Relaxed structures from a DFT study of gaseous Al(SH)2; name: bis(sulfanyl)aluminium

They can include metastable forms and fragments. An ion may have rearranged or come apart. Learned potentials proposed many of the starting structures.

The neutral form of Al(SH)2 (1 Al, 2 H and 2 S atoms, doublet), relaxed in ωB97X-D3(BJ):
5
pbc="F F F"
Al 0.421 0.285 0.146
S 0.141 -0.477 -1.886
H 1.278 0.06 -2.348
S -1.191 -0.257 1.523
H -0.649 0.389 2.565

The cation of Al(SH)2 (1 Al, 2 H and 2 S atoms, charge +1, singlet), relaxed in ωB97X-D3(BJ):
5
pbc="F F F"
Al -0.276 0.114 -0.185
S 0.773 -0.164 -1.985
H 1.873 0.418 -1.462
S -1.381 0.416 1.576
H -0.988 -0.783 2.056

The anion of Al(SH)2 (1 Al, 2 H and 2 S atoms, charge -1, singlet), relaxed in ωB97X-D3(BJ):
5
pbc="F F F"
Al 0.693 0.574 0.239
S 0.11 -0.517 -1.727
H 1.142 -0.021 -2.42
S -1.123 -0.322 1.377
H -0.821 0.286 2.531
